Relaxed crystal structures

La8PdTa6WO32 (P1), relaxed in r2SCANh:
{"group": "P1", "cell": {"a": 11.249, "b": 7.432, "c": 7.764, "alpha": 90.01, "beta": 90.17, "gamma": 89.93}, "sites": [["La", "1a", 0.007, 0.25, 0.123], ["La", "1a", 0.4897, 0.747, 0.6131], ["La", "1a", 0.9901, 0.7534, 0.8718], ["La", "1a", 0.5016, 0.2541, 0.3689], ["La", "1a", 0.0381, 0.249, 0.6136], ["La", "1a", 0.4585, 0.7477, 0.1221], ["La", "1a", 0.9636, 0.7427, 0.371], ["La", "1a", 0.5403, 0.2433, 0.8685], ["Pd", "1a", 0.2416, 0.5, 0.3664], ["W", "1a", 0.2542, 0.4972, 0.8661], ["Ta", "1a", 0.7545, 0.0016, 0.6244], ["Ta", "1a", 0.7418, 0.9939, 0.1271], ["Ta", "1a", 0.7548, 0.4935, 0.6263], ["Ta", "1a", 0.7417, 0.5017, 0.1251], ["Ta", "1a", 0.242, 0.9927, 0.3628], ["Ta", "1a", 0.2555, 0.0039, 0.8631], ["O", "1a", 0.2902, 0.2472, 0.3271], ["O", "1a", 0.207, 0.7454, 0.8295], ["O", "1a", 0.7053, 0.7475, 0.6626], ["O", "1a", 0.7916, 0.2477, 0.1641], ["O", "1a", 0.3106, 0.2539, 0.8993], ["O", "1a", 0.1839, 0.7477, 0.4019], ["O", "1a", 0.6834, 0.7478, 0.0819], ["O", "1a", 0.8134, 0.2476, 0.5806], ["O", "1a", 0.0724, 0.0576, 0.3545], ["O", "1a", 0.4232, 0.9353, 0.8515], ["O", "1a", 0.9232, 0.5604, 0.6404], ["O", "1a", 0.573, 0.4351, 0.1302], ["O", "1a", 0.9238, 0.9345, 0.6357], ["O", "1a", 0.5731, 0.0618, 0.1341], ["O", "1a", 0.0685, 0.4369, 0.3575], ["O", "1a", 0.4168, 0.5629, 0.8524], ["O", "1a", 0.0886, 0.0676, 0.8872], ["O", "1a", 0.4097, 0.9326, 0.3849], ["O", "1a", 0.9093, 0.5636, 0.0989], ["O", "1a", 0.5864, 0.4326, 0.6046], ["O", "1a", 0.9094, 0.9311, 0.1031], ["O", "1a", 0.5875, 0.0657, 0.6018], ["O", "1a", 0.0933, 0.4319, 0.8856], ["O", "1a", 0.4128, 0.563, 0.3799], ["O", "1a", 0.2353, 0.0471, 0.6173], ["O", "1a", 0.2626, 0.948, 0.1141], ["O", "1a", 0.7605, 0.5482, 0.3718], ["O", "1a", 0.7358, 0.4428, 0.8717], ["O", "1a", 0.7595, 0.9444, 0.3722], ["O", "1a", 0.7359, 0.0495, 0.8717], ["O", "1a", 0.2372, 0.4548, 0.6241], ["O", "1a", 0.2602, 0.5431, 0.1078]]}

La7SnTa7MoO32 (P1), relaxed in r2SCANh:
{"group": "P1", "cell": {"a": 11.281, "b": 7.479, "c": 7.819, "alpha": 90.03, "beta": 90.18, "gamma": 89.33}, "sites": [["Sn", "1a", 0.0098, 0.3106, 0.1206], ["La", "1a", 0.4768, 0.7735, 0.6207], ["La", "1a", 0.9975, 0.7631, 0.8813], ["La", "1a", 0.5059, 0.2429, 0.3725], ["La", "1a", 0.0294, 0.2644, 0.623], ["La", "1a", 0.4647, 0.7461, 0.1206], ["La", "1a", 0.9636, 0.7647, 0.3804], ["La", "1a", 0.5362, 0.2428, 0.8835], ["Ta", "1a", 0.2452, 0.5005, 0.3618], ["Ta", "1a", 0.2579, 0.492, 0.8599], ["Ta", "1a", 0.7552, 0.0218, 0.6285], ["Ta", "1a", 0.7487, 1.0047, 0.13], ["Mo", "1a", 0.7469, 0.5171, 0.6569], ["Ta", "1a", 0.7423, 0.5121, 0.1587], ["Ta", "1a", 0.2439, 0.993, 0.3641], ["Ta", "1a", 0.2593, 0.0026, 0.8647], ["O", "1a", 0.2926, 0.2445, 0.3348], ["O", "1a", 0.2139, 0.7456, 0.8348], ["O", "1a", 0.6997, 0.7532, 0.6716], ["O", "1a", 0.7861, 0.2569, 0.1717], ["O", "1a", 0.3159, 0.2457, 0.9095], ["O", "1a", 0.1894, 0.7451, 0.4061], ["O", "1a", 0.6868, 0.7545, 0.0964], ["O", "1a", 0.808, 0.2613, 0.5998], ["O", "1a", 0.0818, 0.0557, 0.4003], ["O", "1a", 0.4335, 0.9313, 0.8769], ["O", "1a", 0.9105, 0.566, 0.649], ["O", "1a", 0.5751, 0.4444, 0.1449], ["O", "1a", 0.9152, 0.9304, 0.6443], ["O", "1a", 0.5779, 0.0722, 0.1378], ["O", "1a", 0.0708, 0.4473, 0.3542], ["O", "1a", 0.4254, 0.553, 0.8462], ["O", "1a", 0.0968, 0.0609, 0.8448], ["O", "1a", 0.4186, 0.9258, 0.3655], ["O", "1a", 0.9089, 0.5626, 0.106], ["O", "1a", 0.6008, 0.4371, 0.598], ["O", "1a", 0.9092, 0.9167, 0.1158], ["O", "1a", 0.5835, 0.0733, 0.6139], ["O", "1a", 0.0876, 0.4483, 0.8931], ["O", "1a", 0.4082, 0.5572, 0.4025], ["O", "1a", 0.2839, 0.0139, 0.6185], ["O", "1a", 0.2522, 0.9484, 0.119], ["O", "1a", 0.7645, 0.5633, 0.3881], ["O", "1a", 0.7329, 0.4603, 0.8767], ["O", "1a", 0.759, 0.9615, 0.3823], ["O", "1a", 0.7376, 0.0534, 0.8791], ["O", "1a", 0.2288, 0.4385, 0.621], ["O", "1a", 0.2665, 0.5405, 0.1207]]}

La8PdTa7O31F (P1), relaxed in r2SCANh:
{"group": "P1", "cell": {"a": 11.25, "b": 7.427, "c": 7.82, "alpha": 89.92, "beta": 89.98, "gamma": 89.67}, "sites": [["La", "1a", 0.007, 0.25, 0.123], ["La", "1a", 0.4853, 0.7462, 0.6184], ["La", "1a", 0.9873, 0.7501, 0.8706], ["La", "1a", 0.5017, 0.2542, 0.3713], ["La", "1a", 0.031, 0.2428, 0.6168], ["La", "1a", 0.4627, 0.7553, 0.1239], ["La", "1a", 0.9618, 0.7422, 0.3726], ["La", "1a", 0.5366, 0.2479, 0.8719], ["Pd", "1a", 0.2401, 0.5014, 0.3676], ["Ta", "1a", 0.2531, 0.4988, 0.8967], ["Ta", "1a", 0.7503, 0.0015, 0.6284], ["Ta", "1a", 0.7423, 0.9953, 0.1302], ["Ta", "1a", 0.7518, 0.4937, 0.6296], ["Ta", "1a", 0.7412, 0.5029, 0.1291], ["Ta", "1a", 0.2408, 0.9932, 0.3606], ["Ta", "1a", 0.2524, 0.0017, 0.8604], ["O", "1a", 0.2894, 0.2488, 0.3269], ["O", "1a", 0.2042, 0.7454, 0.8281], ["O", "1a", 0.7012, 0.7481, 0.6617], ["O", "1a", 0.7921, 0.2485, 0.1625], ["O", "1a", 0.3092, 0.2499, 0.9044], ["O", "1a", 0.1828, 0.7484, 0.4093], ["O", "1a", 0.6838, 0.7496, 0.0839], ["O", "1a", 0.8098, 0.2473, 0.5829], ["O", "1a", 0.0711, 0.0584, 0.3575], ["O", "1a", 0.4213, 0.9345, 0.8563], ["O", "1a", 0.9199, 0.5602, 0.6385], ["O", "1a", 0.5729, 0.4371, 0.1344], ["O", "1a", 0.9206, 0.9339, 0.6353], ["O", "1a", 0.5724, 0.0636, 0.135], ["O", "1a", 0.0677, 0.4367, 0.3608], ["O", "1a", 0.4188, 0.5616, 0.8583], ["O", "1a", 0.0852, 0.0652, 0.8861], ["O", "1a", 0.4087, 0.9335, 0.3847], ["O", "1a", 0.9088, 0.5637, 0.1022], ["O", "1a", 0.5841, 0.4328, 0.6062], ["O", "1a", 0.909, 0.9307, 0.1058], ["O", "1a", 0.5839, 0.067, 0.6061], ["O", "1a", 0.0883, 0.4311, 0.8818], ["O", "1a", 0.4106, 0.5628, 0.3846], ["O", "1a", 0.2352, 0.0484, 0.6182], ["O", "1a", 0.2584, 0.9486, 0.1163], ["O", "1a", 0.7583, 0.5475, 0.3728], ["O", "1a", 0.7346, 0.4469, 0.873], ["O", "1a", 0.7563, 0.9485, 0.3732], ["O", "1a", 0.7353, 0.0482, 0.8728], ["F", "1a", 0.236, 0.4446, 0.6207], ["O", "1a", 0.2552, 0.5534, 0.1285]]}

La8RuTa7O31N (P1), relaxed in r2SCAN:
{"group": "P1", "cell": {"a": 11.221, "b": 7.435, "c": 7.87, "alpha": 89.9, "beta": 89.91, "gamma": 89.72}, "sites": [["La", "1a", 0.007, 0.25, 0.123], ["La", "1a", 0.4794, 0.7454, 0.6189], ["La", "1a", 0.9837, 0.7484, 0.8707], ["La", "1a", 0.4976, 0.2549, 0.3707], ["La", "1a", 0.0239, 0.2392, 0.6186], ["La", "1a", 0.458, 0.7524, 0.1267], ["La", "1a", 0.9574, 0.7449, 0.3725], ["La", "1a", 0.5328, 0.2473, 0.8739], ["Ru", "1a", 0.237, 0.4968, 0.4101], ["Ta", "1a", 0.2515, 0.5024, 0.9088], ["Ta", "1a", 0.7449, 0.0007, 0.6309], ["Ta", "1a", 0.7393, 0.9944, 0.1326], ["Ta", "1a", 0.7472, 0.4931, 0.6313], ["Ta", "1a", 0.7389, 0.5021, 0.1312], ["Ta", "1a", 0.236, 0.9946, 0.36], ["Ta", "1a", 0.2486, 0.0051, 0.8595], ["O", "1a", 0.283, 0.2526, 0.3277], ["O", "1a", 0.2015, 0.7483, 0.827], ["O", "1a", 0.6956, 0.7472, 0.661], ["O", "1a", 0.791, 0.2475, 0.1613], ["O", "1a", 0.3062, 0.2511, 0.912], ["O", "1a", 0.1788, 0.751, 0.4138], ["O", "1a", 0.6816, 0.7485, 0.0842], ["O", "1a", 0.8042, 0.2464, 0.5823], ["O", "1a", 0.0645, 0.0606, 0.3604], ["O", "1a", 0.4172, 0.9366, 0.8576], ["O", "1a", 0.9164, 0.5595, 0.6365], ["O", "1a", 0.5704, 0.4341, 0.1343], ["O", "1a", 0.9164, 0.9334, 0.6361], ["O", "1a", 0.569, 0.0632, 0.1367], ["O", "1a", 0.0694, 0.4403, 0.3613], ["O", "1a", 0.4181, 0.5641, 0.864], ["O", "1a", 0.0793, 0.0666, 0.8839], ["O", "1a", 0.4039, 0.9357, 0.3859], ["O", "1a", 0.9079, 0.5623, 0.1047], ["O", "1a", 0.5784, 0.4317, 0.6083], ["O", "1a", 0.9069, 0.9294, 0.1061], ["O", "1a", 0.5784, 0.0661, 0.6063], ["O", "1a", 0.086, 0.4327, 0.8788], ["O", "1a", 0.4093, 0.5664, 0.3793], ["O", "1a", 0.232, 0.0593, 0.6189], ["O", "1a", 0.2502, 0.954, 0.1179], ["O", "1a", 0.7536, 0.5461, 0.373], ["O", "1a", 0.7329, 0.4477, 0.8729], ["O", "1a", 0.753, 0.9478, 0.3736], ["O", "1a", 0.7313, 0.047, 0.873], ["N", "1a", 0.2447, 0.4599, 0.6134], ["O", "1a", 0.2517, 0.5582, 0.133]]}

La8PdTa6MoO32 (P1), relaxed in r2SCANh:
{"group": "P1", "cell": {"a": 11.237, "b": 7.432, "c": 7.763, "alpha": 90.03, "beta": 90.18, "gamma": 89.91}, "sites": [["La", "1a", 0.007, 0.25, 0.123], ["La", "1a", 0.4888, 0.7469, 0.6126], ["La", "1a", 0.9907, 0.7541, 0.8716], ["La", "1a", 0.5013, 0.2542, 0.3684], ["La", "1a", 0.0379, 0.249, 0.6135], ["La", "1a", 0.4579, 0.7474, 0.1215], ["La", "1a", 0.963, 0.7429, 0.3708], ["La", "1a", 0.5393, 0.2439, 0.8683], ["Pd", "1a", 0.2411, 0.5004, 0.3658], ["Mo", "1a", 0.2535, 0.4998, 0.8651], ["Ta", "1a", 0.754, 0.0017, 0.6241], ["Ta", "1a", 0.7415, 0.994, 0.1265], ["Ta", "1a", 0.7545, 0.4937, 0.626], ["Ta", "1a", 0.7416, 0.5018, 0.1245], ["Ta", "1a", 0.2416, 0.9929, 0.3626], ["Ta", "1a", 0.2559, 0.0067, 0.8633], ["O", "1a", 0.2896, 0.2474, 0.3262], ["O", "1a", 0.2069, 0.7465, 0.8288], ["O", "1a", 0.7047, 0.7476, 0.662], ["O", "1a", 0.7914, 0.2478, 0.1638], ["O", "1a", 0.3112, 0.2538, 0.899], ["O", "1a", 0.1834, 0.748, 0.4019], ["O", "1a", 0.6832, 0.7478, 0.0817], ["O", "1a", 0.8129, 0.2477, 0.5802], ["O", "1a", 0.0718, 0.0579, 0.3546], ["O", "1a", 0.4231, 0.9343, 0.8514], ["O", "1a", 0.9231, 0.5603, 0.6411], ["O", "1a", 0.5727, 0.4353, 0.1299], ["O", "1a", 0.9235, 0.9344, 0.6356], ["O", "1a", 0.5727, 0.062, 0.1337], ["O", "1a", 0.0679, 0.4373, 0.3576], ["O", "1a", 0.416, 0.5626, 0.8527], ["O", "1a", 0.0882, 0.0687, 0.8866], ["O", "1a", 0.4095, 0.9326, 0.3842], ["O", "1a", 0.9094, 0.5633, 0.0979], ["O", "1a", 0.5858, 0.433, 0.6042], ["O", "1a", 0.9094, 0.9311, 0.1029], ["O", "1a", 0.5868, 0.0659, 0.6015], ["O", "1a", 0.0943, 0.4315, 0.8852], ["O", "1a", 0.4123, 0.5631, 0.379], ["O", "1a", 0.2352, 0.048, 0.6168], ["O", "1a", 0.2618, 0.9478, 0.1139], ["O", "1a", 0.7607, 0.5483, 0.3715], ["O", "1a", 0.7352, 0.4428, 0.8713], ["O", "1a", 0.7592, 0.9446, 0.3718], ["O", "1a", 0.7356, 0.0495, 0.8714], ["O", "1a", 0.2375, 0.4564, 0.6239], ["O", "1a", 0.2593, 0.5429, 0.107]]}

La8PdTa6TeO32 (P1), relaxed in r2SCANh:
{"group": "P1", "cell": {"a": 11.29, "b": 7.434, "c": 7.762, "alpha": 89.98, "beta": 90.12, "gamma": 89.68}, "sites": [["La", "1a", 0.007, 0.25, 0.123], ["La", "1a", 0.4919, 0.7514, 0.6121], ["La", "1a", 0.9883, 0.7557, 0.8711], ["La", "1a", 0.5017, 0.2572, 0.3688], ["La", "1a", 0.0388, 0.2506, 0.6114], ["La", "1a", 0.4598, 0.7501, 0.1245], ["La", "1a", 0.9656, 0.7423, 0.3701], ["La", "1a", 0.543, 0.2445, 0.868], ["Pd", "1a", 0.2428, 0.5013, 0.3667], ["Te", "1a", 0.2553, 0.4982, 0.8665], ["Ta", "1a", 0.7559, 0.0032, 0.6227], ["Ta", "1a", 0.7427, 0.9955, 0.1266], ["Ta", "1a", 0.7557, 0.495, 0.6259], ["Ta", "1a", 0.7423, 0.5035, 0.1253], ["Ta", "1a", 0.2431, 0.9941, 0.3629], ["Ta", "1a", 0.2561, 0.0041, 0.8632], ["O", "1a", 0.2913, 0.2481, 0.3286], ["O", "1a", 0.2062, 0.7446, 0.8265], ["O", "1a", 0.7068, 0.7493, 0.6625], ["O", "1a", 0.792, 0.2492, 0.1637], ["O", "1a", 0.3123, 0.2558, 0.9011], ["O", "1a", 0.1851, 0.7494, 0.4003], ["O", "1a", 0.6846, 0.75, 0.081], ["O", "1a", 0.814, 0.2486, 0.5796], ["O", "1a", 0.074, 0.0599, 0.3544], ["O", "1a", 0.4236, 0.9375, 0.8527], ["O", "1a", 0.9242, 0.5595, 0.6403], ["O", "1a", 0.5737, 0.4393, 0.1307], ["O", "1a", 0.9243, 0.9345, 0.6331], ["O", "1a", 0.575, 0.0656, 0.1337], ["O", "1a", 0.0698, 0.4388, 0.3531], ["O", "1a", 0.4163, 0.5591, 0.844], ["O", "1a", 0.0896, 0.0684, 0.8853], ["O", "1a", 0.4113, 0.934, 0.3833], ["O", "1a", 0.9088, 0.5645, 0.0971], ["O", "1a", 0.5887, 0.4347, 0.6033], ["O", "1a", 0.9105, 0.9328, 0.1045], ["O", "1a", 0.5887, 0.0678, 0.6019], ["O", "1a", 0.0949, 0.4398, 0.8937], ["O", "1a", 0.4131, 0.5645, 0.3862], ["O", "1a", 0.2371, 0.0434, 0.6173], ["O", "1a", 0.2632, 0.9524, 0.1136], ["O", "1a", 0.7622, 0.5504, 0.3714], ["O", "1a", 0.736, 0.4438, 0.8713], ["O", "1a", 0.7596, 0.9453, 0.3716], ["O", "1a", 0.7381, 0.05, 0.8711], ["O", "1a", 0.228, 0.4411, 0.6236], ["O", "1a", 0.2726, 0.5572, 0.1094]]}

La8AuTa7O32 (P1), relaxed in r2SCAN:
{"group": "P1", "cell": {"a": 11.304, "b": 7.458, "c": 7.795, "alpha": 89.98, "beta": 90.03, "gamma": 89.87}, "sites": [["La", "1a", 0.007, 0.25, 0.123], ["La", "1a", 0.4931, 0.7501, 0.6228], ["La", "1a", 0.9932, 0.7515, 0.8757], ["La", "1a", 0.5079, 0.2517, 0.3753], ["La", "1a", 0.0393, 0.2506, 0.623], ["La", "1a", 0.461, 0.7498, 0.1227], ["La", "1a", 0.9602, 0.7481, 0.3753], ["La", "1a", 0.5393, 0.2503, 0.875], ["Au", "1a", 0.2431, 0.5017, 0.3713], ["Ta", "1a", 0.256, 0.4975, 0.872], ["Ta", "1a", 0.7565, 0.0046, 0.6317], ["Ta", "1a", 0.7433, 0.9962, 0.1317], ["Ta", "1a", 0.7568, 0.4958, 0.6329], ["Ta", "1a", 0.7435, 0.5047, 0.132], ["Ta", "1a", 0.2438, 0.9948, 0.3666], ["Ta", "1a", 0.257, 0.0049, 0.8663], ["O", "1a", 0.2953, 0.2505, 0.3266], ["O", "1a", 0.2079, 0.7505, 0.8318], ["O", "1a", 0.7078, 0.7502, 0.668], ["O", "1a", 0.7925, 0.2503, 0.1684], ["O", "1a", 0.315, 0.2506, 0.9068], ["O", "1a", 0.1831, 0.7491, 0.4111], ["O", "1a", 0.6852, 0.7507, 0.0871], ["O", "1a", 0.815, 0.25, 0.5865], ["O", "1a", 0.0757, 0.0611, 0.3594], ["O", "1a", 0.4252, 0.9358, 0.8578], ["O", "1a", 0.9251, 0.5627, 0.6422], ["O", "1a", 0.575, 0.4381, 0.1392], ["O", "1a", 0.9249, 0.9359, 0.6398], ["O", "1a", 0.5748, 0.0647, 0.1387], ["O", "1a", 0.0704, 0.4403, 0.3566], ["O", "1a", 0.4244, 0.5638, 0.8565], ["O", "1a", 0.0896, 0.068, 0.8904], ["O", "1a", 0.4105, 0.9324, 0.3897], ["O", "1a", 0.91, 0.5673, 0.1056], ["O", "1a", 0.5899, 0.4341, 0.6072], ["O", "1a", 0.9107, 0.9332, 0.1083], ["O", "1a", 0.5891, 0.0676, 0.6088], ["O", "1a", 0.0899, 0.4326, 0.8932], ["O", "1a", 0.4143, 0.5615, 0.3913], ["O", "1a", 0.2382, 0.0498, 0.6203], ["O", "1a", 0.263, 0.9517, 0.1205], ["O", "1a", 0.7627, 0.5522, 0.3772], ["O", "1a", 0.7375, 0.4472, 0.8772], ["O", "1a", 0.7606, 0.9489, 0.3772], ["O", "1a", 0.7386, 0.0525, 0.8772], ["O", "1a", 0.2305, 0.4446, 0.6217], ["O", "1a", 0.2659, 0.5571, 0.1207]]}

La7BiAuTa7O32 (P1), relaxed in r2SCANh:
{"group": "P1", "cell": {"a": 11.321, "b": 7.446, "c": 7.742, "alpha": 90.05, "beta": 90.09, "gamma": 90.12}, "sites": [["La", "1a", 0.007, 0.25, 0.123], ["La", "1a", 0.4945, 0.7451, 0.6228], ["Bi", "1a", 0.9959, 0.7795, 0.8723], ["La", "1a", 0.5063, 0.2529, 0.3748], ["La", "1a", 0.0418, 0.2526, 0.6247], ["La", "1a", 0.4617, 0.7468, 0.1235], ["La", "1a", 0.9628, 0.7445, 0.3722], ["La", "1a", 0.5405, 0.2559, 0.8747], ["Au", "1a", 0.2431, 0.5003, 0.3705], ["Ta", "1a", 0.2544, 0.4984, 0.8717], ["Ta", "1a", 0.7553, 0.0049, 0.6299], ["Ta", "1a", 0.7421, 0.9966, 0.1292], ["Ta", "1a", 0.7607, 0.4972, 0.6327], ["Ta", "1a", 0.7463, 0.5048, 0.1303], ["Ta", "1a", 0.2442, 0.9933, 0.3682], ["Ta", "1a", 0.2621, 0.0049, 0.8675], ["O", "1a", 0.2936, 0.2499, 0.3252], ["O", "1a", 0.211, 0.7493, 0.8268], ["O", "1a", 0.7084, 0.7507, 0.6665], ["O", "1a", 0.7931, 0.2496, 0.1684], ["O", "1a", 0.3177, 0.2497, 0.9048], ["O", "1a", 0.1844, 0.7465, 0.4097], ["O", "1a", 0.6849, 0.7499, 0.091], ["O", "1a", 0.8178, 0.2495, 0.59], ["O", "1a", 0.0754, 0.0553, 0.3575], ["O", "1a", 0.4274, 0.9348, 0.8558], ["O", "1a", 0.9264, 0.5666, 0.6458], ["O", "1a", 0.5763, 0.4367, 0.1411], ["O", "1a", 0.9266, 0.9357, 0.6538], ["O", "1a", 0.576, 0.0621, 0.1424], ["O", "1a", 0.0714, 0.4388, 0.3572], ["O", "1a", 0.4253, 0.5617, 0.8572], ["O", "1a", 0.0913, 0.0581, 0.893], ["O", "1a", 0.4096, 0.9312, 0.3927], ["O", "1a", 0.9102, 0.5667, 0.1051], ["O", "1a", 0.5924, 0.4335, 0.6054], ["O", "1a", 0.9096, 0.9329, 0.0946], ["O", "1a", 0.5918, 0.0659, 0.6032], ["O", "1a", 0.0949, 0.4163, 0.8927], ["O", "1a", 0.413, 0.5599, 0.3909], ["O", "1a", 0.2376, 0.0512, 0.6201], ["O", "1a", 0.267, 0.9501, 0.1199], ["O", "1a", 0.7666, 0.5517, 0.3784], ["O", "1a", 0.7357, 0.4466, 0.8777], ["O", "1a", 0.7709, 0.9492, 0.3768], ["O", "1a", 0.7344, 0.054, 0.877], ["O", "1a", 0.2315, 0.4428, 0.6196], ["O", "1a", 0.2656, 0.5557, 0.1206]]}

La8PtTa6MoO32 (P1), relaxed in r2SCAN:
{"group": "P1", "cell": {"a": 11.223, "b": 7.452, "c": 7.833, "alpha": 90, "beta": 89.98, "gamma": 90.78}, "sites": [["La", "1a", 0.01, 0.253, 0.126], ["La", "1a", 0.4855, 0.742, 0.6186], ["La", "1a", 0.9915, 0.7503, 0.8806], ["La", "1a", 0.5014, 0.2574, 0.3736], ["La", "1a", 0.0451, 0.2563, 0.6193], ["La", "1a", 0.4548, 0.7503, 0.1235], ["La", "1a", 0.9651, 0.7448, 0.3756], ["La", "1a", 0.5326, 0.2541, 0.8793], ["Pt", "1a", 0.2417, 0.5026, 0.3715], ["Ta", "1a", 0.2531, 0.4984, 0.8732], ["Mo", "1a", 0.7521, -0.0047, 0.6539], ["Ta", "1a", 0.7426, 0.9942, 0.1562], ["Ta", "1a", 0.7564, 0.4848, 0.6296], ["Ta", "1a", 0.7415, 0.505, 0.1303], ["Ta", "1a", 0.2424, 0.995, 0.364], ["Ta", "1a", 0.2549, 0.0057, 0.8631], ["O", "1a", 0.2914, 0.2496, 0.329], ["O", "1a", 0.205, 0.7516, 0.8323], ["O", "1a", 0.7057, 0.7524, 0.6716], ["O", "1a", 0.7918, 0.2502, 0.1679], ["O", "1a", 0.3129, 0.2518, 0.9092], ["O", "1a", 0.1829, 0.7506, 0.4101], ["O", "1a", 0.6845, 0.7503, 0.0907], ["O", "1a", 0.8115, 0.2438, 0.5938], ["O", "1a", 0.0719, 0.0577, 0.3602], ["O", "1a", 0.4251, 0.9427, 0.8508], ["O", "1a", 0.9211, 0.5705, 0.6411], ["O", "1a", 0.5727, 0.4326, 0.1347], ["O", "1a", 0.9144, 0.9391, 0.6428], ["O", "1a", 0.5746, 0.0629, 0.1397], ["O", "1a", 0.065, 0.4398, 0.3629], ["O", "1a", 0.4244, 0.5677, 0.8604], ["O", "1a", 0.0868, 0.0648, 0.8909], ["O", "1a", 0.4104, 0.938, 0.3944], ["O", "1a", 0.9097, 0.5705, 0.1105], ["O", "1a", 0.5858, 0.4289, 0.6135], ["O", "1a", 0.9073, 0.935, 0.109], ["O", "1a", 0.5981, 0.0655, 0.6047], ["O", "1a", 0.0835, 0.4322, 0.8882], ["O", "1a", 0.4173, 0.5654, 0.3839], ["O", "1a", 0.2347, 0.0529, 0.6209], ["O", "1a", 0.2639, 0.9503, 0.1195], ["O", "1a", 0.7564, 0.5454, 0.3793], ["O", "1a", 0.7378, 0.449, 0.8774], ["O", "1a", 0.7596, 0.9447, 0.3867], ["O", "1a", 0.7389, 0.0483, 0.8757], ["O", "1a", 0.2355, 0.4526, 0.6251], ["O", "1a", 0.2582, 0.5503, 0.1183]]}

La8PtUTa6O32 (P1), relaxed in r2SCAN:
{"group": "P1", "cell": {"a": 11.306, "b": 7.511, "c": 7.861, "alpha": 90.14, "beta": 89.91, "gamma": 90.52}, "sites": [["La", "1a", 0.007, 0.254, 0.128], ["La", "1a", 0.4967, 0.7328, 0.6138], ["La", "1a", 0.9836, 0.7389, 0.8736], ["La", "1a", 0.5063, 0.242, 0.3737], ["La", "1a", 0.0414, 0.2587, 0.6124], ["La", "1a", 0.4616, 0.728, 0.1298], ["La", "1a", 0.9668, 0.7466, 0.3738], ["La", "1a", 0.5502, 0.2422, 0.8741], ["Pt", "1a", 0.2455, 0.4948, 0.3691], ["Ta", "1a", 0.2564, 0.493, 0.8692], ["Ta", "1a", 0.7587, -0.0027, 0.6325], ["Ta", "1a", 0.7445, 0.9877, 0.1351], ["Ta", "1a", 0.7581, 0.4876, 0.631], ["Ta", "1a", 0.7442, 0.4978, 0.1341], ["Ta", "1a", 0.2445, 0.9886, 0.3698], ["U", "1a", 0.2587, -0.0006, 0.8694], ["O", "1a", 0.2958, 0.2408, 0.3272], ["O", "1a", 0.1951, 0.739, 0.8279], ["O", "1a", 0.7108, 0.7416, 0.6623], ["O", "1a", 0.7925, 0.2437, 0.1631], ["O", "1a", 0.3292, 0.2552, 0.9068], ["O", "1a", 0.1868, 0.7443, 0.4063], ["O", "1a", 0.6868, 0.741, 0.0909], ["O", "1a", 0.8163, 0.2441, 0.5882], ["O", "1a", 0.0765, 0.0531, 0.3488], ["O", "1a", 0.4286, 0.9366, 0.8474], ["O", "1a", 0.9261, 0.5582, 0.6357], ["O", "1a", 0.5767, 0.4259, 0.1334], ["O", "1a", 0.9274, 0.9313, 0.6385], ["O", "1a", 0.576, 0.0532, 0.1389], ["O", "1a", 0.0697, 0.4353, 0.3592], ["O", "1a", 0.4228, 0.5766, 0.8569], ["O", "1a", 0.0894, 0.0573, 0.8984], ["O", "1a", 0.4102, 0.9279, 0.4011], ["O", "1a", 0.9115, 0.5609, 0.1089], ["O", "1a", 0.5907, 0.4232, 0.6107], ["O", "1a", 0.9103, 0.9261, 0.105], ["O", "1a", 0.5933, 0.0595, 0.6058], ["O", "1a", 0.0894, 0.4167, 0.8872], ["O", "1a", 0.4207, 0.5538, 0.3833], ["O", "1a", 0.2276, 0.0585, 0.6139], ["O", "1a", 0.2756, 0.9317, 0.1255], ["O", "1a", 0.7598, 0.5397, 0.3761], ["O", "1a", 0.7423, 0.4461, 0.8753], ["O", "1a", 0.7639, 0.9439, 0.3759], ["O", "1a", 0.7392, 0.0409, 0.8757], ["O", "1a", 0.2379, 0.4481, 0.623], ["O", "1a", 0.2631, 0.5408, 0.1153]]}

La8PtUTa6O32 (P1), relaxed in r2SCANh:
{"group": "P1", "cell": {"a": 11.265, "b": 7.5, "c": 7.85, "alpha": 89.83, "beta": 90.2, "gamma": 90.56}, "sites": [["La", "1a", 0.01, 0.253, 0.126], ["La", "1a", 0.4774, 0.7382, 0.6222], ["La", "1a", 0.9972, 0.7499, 0.8827], ["La", "1a", 0.4981, 0.2622, 0.3717], ["La", "1a", 0.0525, 0.2625, 0.6191], ["La", "1a", 0.4572, 0.7559, 0.1262], ["La", "1a", 0.9676, 0.7423, 0.3705], ["La", "1a", 0.5337, 0.2588, 0.8828], ["Pt", "1a", 0.242, 0.504, 0.3725], ["Ta", "1a", 0.2549, 0.4993, 0.8778], ["U", "1a", 0.7555, 0.0093, 0.6263], ["Ta", "1a", 0.7416, 0.9996, 0.1269], ["Ta", "1a", 0.7544, 0.5014, 0.6388], ["Ta", "1a", 0.7435, 0.507, 0.1386], ["Ta", "1a", 0.2426, 0.9953, 0.3639], ["Ta", "1a", 0.2569, 0.0073, 0.8647], ["O", "1a", 0.2889, 0.2505, 0.334], ["O", "1a", 0.2093, 0.7529, 0.8367], ["O", "1a", 0.6917, 0.7465, 0.6689], ["O", "1a", 0.7931, 0.2537, 0.169], ["O", "1a", 0.3137, 0.2531, 0.9076], ["O", "1a", 0.1847, 0.7515, 0.4073], ["O", "1a", 0.6853, 0.753, 0.0904], ["O", "1a", 0.8254, 0.2679, 0.5855], ["O", "1a", 0.0726, 0.0575, 0.3581], ["O", "1a", 0.4259, 0.9434, 0.8566], ["O", "1a", 0.9189, 0.5891, 0.6423], ["O", "1a", 0.5758, 0.4359, 0.137], ["O", "1a", 0.9237, 0.948, 0.6493], ["O", "1a", 0.5742, 0.0652, 0.1486], ["O", "1a", 0.0668, 0.4416, 0.3636], ["O", "1a", 0.425, 0.5666, 0.8662], ["O", "1a", 0.0914, 0.0686, 0.8941], ["O", "1a", 0.4086, 0.9371, 0.3947], ["O", "1a", 0.9109, 0.5725, 0.1112], ["O", "1a", 0.5883, 0.4249, 0.6125], ["O", "1a", 0.9075, 0.9396, 0.0956], ["O", "1a", 0.5884, 0.067, 0.5997], ["O", "1a", 0.0858, 0.4347, 0.8878], ["O", "1a", 0.4161, 0.5661, 0.3823], ["O", "1a", 0.2355, 0.0502, 0.6223], ["O", "1a", 0.2654, 0.9532, 0.1211], ["O", "1a", 0.7582, 0.5524, 0.3786], ["O", "1a", 0.7399, 0.4562, 0.8786], ["O", "1a", 0.7711, 0.9421, 0.3699], ["O", "1a", 0.7253, 0.0691, 0.8834], ["O", "1a", 0.2386, 0.4587, 0.627], ["O", "1a", 0.2573, 0.5476, 0.1205]]}
